Relaxed structures: P2/c InTaO4(110) on Ia-3 Gd2O3(110)

2 cells of InTaO4(110) on 1 of Gd2O3(110), with [1-11] along [1-1-1]; the film is strained by +4.0% and +0.4% in the plane and −1.9% along its normal. The learned potential PET-MAD placed the film on the substrate, for up to three pairs of terminations. DFT then relaxed up to 6 Å on each side of the interface, with the rest of the substrate held and the rest of the film rigid, and the same atoms of each slab alone.

The strained slab of P2/c InTaO4(110) alone (20 In, 80 O and 20 Ta atoms), relaxed in r2SCAN+rVV10:
120
Lattice="9.281 0 0 -3.0936 8.7502 0 0 0 32" pbc="T T F"
O 0.328 2.773 6.923
O 3.422 7.148 6.923
O 3.468 1.146 7.006
O 6.561 5.521 7.006
Ta 1.762 1.74 7.641
In -1.13 4.209 7.567
Ta 4.856 6.115 7.641
In 1.964 8.584 7.567
O 1.065 0.136 8.099
O 4.159 4.511 8.099
O 6.592 1.043 8.199
O 0.405 5.418 8.2
O 2.059 2.666 9.233
O 5.153 7.041 9.233
O 7.218 3.495 9.332
O 1.031 7.87 9.332
Ta 6.941 1.567 9.931
Ta 0.753 5.942 9.931
In 3.82 3.719 9.98
In -2.367 8.094 9.98
O 8.794 1.221 10.155
O 4.802 1.843 10.161
O 2.606 5.596 10.155
O -1.385 6.218 10.161
O 0.076 4.329 10.913
O 3.17 8.704 10.913
O 2.265 0.561 10.957
O 5.359 4.936 10.957
Ta 4.125 0.241 11.123
Ta 7.218 4.616 11.123
In 1.007 2.424 11.168
In 4.101 6.799 11.168
O 6.989 2.714 11.714
O 0.801 7.089 11.714
O 2.841 3.376 11.871
O 5.935 7.751 11.871
O 4.44 0.934 12.862
O -1.747 5.31 12.862
O 0.326 1.636 13.014
O 3.42 6.011 13.014
In 6.295 1.883 13.557
Ta 3.219 4.073 13.595
In 0.108 6.258 13.557
Ta -2.968 8.448 13.595
O 5.071 3.743 13.758
O 1.058 4.354 13.779
O -1.117 8.118 13.758
O 4.151 8.729 13.779
O 2.538 2.494 14.578
O 7.807 3.105 14.602
O 5.632 6.87 14.578
O 1.62 7.481 14.602
In 3.491 0.59 14.804
Ta 0.378 2.775 14.764
In 6.585 4.965 14.804
Ta 3.472 7.15 14.764
O 0.174 0.84 15.345
O 3.268 5.215 15.345
O 5.344 1.538 15.498
O -0.843 5.914 15.498
O 0.76 3.453 16.502
O 3.854 7.828 16.502
O 5.927 4.154 16.654
O -0.26 8.53 16.654
In 8.802 0.026 17.197
Ta 5.727 2.216 17.235
In 2.615 4.402 17.197
Ta -0.461 6.591 17.235
O 7.578 1.886 17.398
O 3.565 2.497 17.419
O 1.391 6.261 17.398
O 6.659 6.872 17.419
O 5.046 0.638 18.218
O 1.034 1.248 18.242
O -1.142 5.013 18.218
O 4.127 5.624 18.242
Ta 2.886 0.918 18.404
In -0.189 3.109 18.444
Ta 5.979 5.293 18.404
In 2.905 7.484 18.444
O 5.775 3.358 18.985
O -0.412 7.734 18.985
O 1.665 4.057 19.138
O 4.758 8.432 19.138
O 3.269 1.617 20.128
O 6.363 5.992 20.128
O 8.404 2.279 20.28
O 2.216 6.654 20.28
In 5.102 2.566 20.825
In -1.085 6.941 20.825
Ta 8.174 0.376 20.874
Ta 1.987 4.751 20.874
O 0.75 0.056 21.047
O 3.843 4.431 21.047
O 6.028 0.666 21.087
O -0.159 5.041 21.087
O 1.302 3.152 21.831
O 6.589 3.77 21.837
O 4.396 7.527 21.831
O 0.401 8.145 21.837
In 2.285 1.281 22.012
In 5.378 5.656 22.012
Ta -0.84 3.425 22.06
Ta 2.254 7.8 22.06
O 8.16 1.499 22.663
O 1.972 5.874 22.663
O 4.041 2.331 22.756
O -2.147 6.707 22.756
O -0.493 3.947 23.791
O 2.6 8.322 23.791
O 1.956 0.498 23.894
O 5.049 4.873 23.894
Ta 4.343 3.27 24.343
Ta -1.845 7.645 24.343
In 7.224 0.786 24.412
In 1.037 5.162 24.412
O 2.642 3.867 24.984
O 5.735 8.242 24.984
O 5.772 2.232 25.063
O -0.416 6.607 25.063

The interface (40 Gd, 20 In, 140 O and 20 Ta atoms), relaxed in r2SCAN+rVV10:
220
Lattice="9.281 0 0 -3.0936 8.7502 0 0 0 50.4" pbc="T T F"
O 5.227 0.868 7.23
Gd 1.771 5.185 7.302
O 3.972 5.198 7.348
O 5.501 8.121 7.27
Gd 4.447 2.975 7.497
O -0.416 5.6 7.46
Gd -1.784 7.336 7.501
O 2.098 3.131 7.574
O 6.569 3.303 7.636
Gd 7.387 1.198 7.652
Gd 4.451 6.703 8.849
O -0.764 8.646 8.829
O 2.084 6.516 8.971
O -0.491 2.303 9.122
Gd -1.507 4.33 9.086
Gd 1.518 8.736 9.15
O 6.686 6.398 9.257
Gd 1.705 2.024 9.43
O 6.862 0.111 9.495
O 4.056 2.179 9.497
O 6.68 3.291 10.893
O 4.108 5.671 10.871
Gd -1.333 7.495 10.852
O -0.475 5.331 10.982
Gd 7.919 1.392 11.059
O 2.074 3.516 11.13
Gd 1.743 5.739 11.068
O 0.865 0.794 11.231
O 0.834 7.917 11.215
Gd 4.456 3.443 11.289
O 3.95 8.743 12.579
Gd 7.54 4.512 12.661
O -2.355 6.801 12.674
O 3.833 1.873 12.804
Gd 1.547 2.188 12.898
Gd 4.641 6.563 12.898
O -0.739 2.502 12.993
O 2.355 6.324 13.123
Gd 1.741 8.613 13.136
O 5.331 4.383 13.218
Gd 7.928 0.957 14.555
O 2.238 3.554 14.627
O -0.856 5.189 14.64
O 1.01 0.875 14.721
Gd 4.447 3.007 14.793
Gd -1.741 7.382 14.793
O 5.177 7.485 14.946
O 0.489 7.807 14.865
O 5.699 1.107 14.959
Gd 1.353 5.606 15.03
Gd 1.353 2.325 16.45
O 5.448 4.3 16.368
O 8.271 2.14 16.462
O 2.605 6.7 16.593
Gd 4.641 0 16.687
Gd -1.547 4.375 16.687
O 3.582 2.05 16.782
Gd 4.835 6.426 16.925
O -2.083 6.61 16.912
O 0.739 4.45 17.007
Gd 4.835 3.144 18.344
O 1.01 1.265 18.429
O 0.489 7.643 18.416
O 5.699 0.943 18.51
Gd 7.928 1.368 18.582
Gd 1.741 5.743 18.582
O 7.043 3.562 18.735
O 3.95 5.196 18.748
O 5.177 7.875 18.654
Gd -1.741 7.794 18.819
O 0.877 4.366 20.173
Gd 4.448 0.136 20.258
O 3.828 2.436 20.262
O 6.96 6.216 20.351
Gd 1.543 2.188 20.473
Gd 4.66 6.553 20.491
O 2.358 6.883 20.589
O 8.546 1.953 20.678
Gd -1.346 4.215 20.731
O 2.244 0.009 20.793
Gd 1.767 5.335 22.16
O 5.437 7.876 22.156
O 5.272 0.843 22.273
O 4.103 5.231 22.272
Gd -1.687 7.335 22.326
Gd 4.404 3.008 22.37
Gd 7.517 1.185 22.541
O 6.661 3.438 22.521
O -0.473 5.409 22.521
O 2.015 3.05 22.582
O -0.599 8.493 23.946
O 2.16 6.486 24.117
O -0.589 2.22 24.239
Gd 4.559 6.551 24.15
O 3.942 8.616 24.227
Gd -1.412 4.337 24.307
Gd 4.802 0.005 24.431
O 6.846 6.476 24.421
Gd 1.659 1.85 24.525
O 3.945 2.252 24.502
O 3.874 4.703 25.444
O -0.184 5.751 25.559
Ta -1.241 7.453 25.741
O 0.659 0.224 25.764
In 7.922 0.818 25.886
O 5.915 1.504 25.857
In 1.841 5.31 25.859
Ta 4.869 3.113 26.017
O 6.505 4.103 26.191
O 0.38 8.41 26.345
O 1.382 3.228 26.387
O 4.441 7.45 26.493
O -1.922 6.898 27.456
O 8.404 1.917 27.633
O 4.044 2.577 27.585
O 2.224 6.257 27.662
In 7.062 4.891 28.145
In 3.972 0.465 28.214
Ta 0.874 2.701 28.193
Ta 4.002 7.045 28.236
O 6.092 0.227 28.431
O 1.789 1.068 28.402
O -0.104 4.618 28.383
O 4.889 5.367 28.394
O 6.388 3.046 29.159
O 2.12 3.882 29.197
O 0.209 7.423 29.241
O 5.255 8.267 29.184
Ta 7.351 1.427 29.389
Ta 1.16 5.79 29.397
In -1.927 7.962 29.4
In 4.227 3.599 29.489
O -0.183 2.278 29.969
O 2.902 6.604 30.005
O 3.977 1.531 30.125
O 7.048 5.906 30.115
O 6.809 0.876 31.125
O 0.621 5.252 31.125
O 1.682 0.146 31.277
O 4.775 4.521 31.277
In 0.345 3.187 31.82
In 3.438 7.562 31.82
Ta 3.443 0.982 31.859
Ta 6.536 5.357 31.859
O 2.457 2.926 32.043
O 7.464 3.721 32.022
O 5.55 7.301 32.043
O 1.277 8.096 32.022
O 4.704 2.15 32.841
O -1.484 6.525 32.841
O -0.303 1.354 32.865
O 2.79 5.729 32.865
Ta 3.719 4.093 33.027
Ta -2.468 8.468 33.027
In 6.817 1.886 33.067
In 0.629 6.261 33.067
O 2.381 0.555 33.608
O 5.475 4.93 33.608
O 0.353 4.198 33.761
O 3.447 8.573 33.761
O 3.208 3.506 34.765
O 6.301 7.881 34.765
O 7.362 2.776 34.917
O 1.175 7.151 34.917
In 2.931 1.442 35.46
Ta -0.158 3.611 35.499
In 6.025 5.816 35.46
Ta 2.936 7.987 35.499
O 5.043 1.181 35.683
O 0.77 1.976 35.661
O -1.144 5.556 35.683
O 3.864 6.351 35.661
O 7.29 0.405 36.481
O 5.377 3.984 36.505
O 1.103 4.78 36.481
O -0.81 8.359 36.505
In 0.122 0.141 36.707
Ta 6.306 2.348 36.667
In 3.216 4.516 36.707
Ta 0.119 6.723 36.667
O 8.062 3.185 37.248
O 1.874 7.56 37.248
O 2.94 2.453 37.401
O 6.033 6.828 37.401
O 5.775 1.753 38.392
O -0.413 6.128 38.392
O 0.675 1.067 38.544
O 3.768 5.442 38.544
Ta 2.392 1.917 39.137
In -0.696 4.083 39.089
Ta 5.486 6.292 39.137
In 2.398 8.459 39.089
O 3.313 0.273 39.311
O 6.406 4.649 39.311
O 1.404 3.844 39.351
O 4.497 8.219 39.351
O 7.945 2.281 40.1
O 3.672 3.096 40.094
O 1.758 6.656 40.1
O -2.515 7.471 40.094
Ta 8.888 0.649 40.323
In 5.763 2.793 40.275
Ta 2.701 5.024 40.323
In -0.424 7.168 40.275
O 1.329 1.557 40.927
O 4.423 5.932 40.927
O 5.358 0.787 41.019
O -0.829 5.162 41.019
O 8.511 0.148 42.054
O 2.324 4.524 42.054
O 6.391 3.364 42.158
O 0.204 7.739 42.158
Ta 4.574 0.19 42.607
Ta -1.613 4.565 42.607
In 1.689 2.676 42.675
In 4.782 7.051 42.675
O 3.444 1.595 43.248
O 6.538 5.97 43.248
O -0.158 3.564 43.326
O 2.936 7.939 43.326
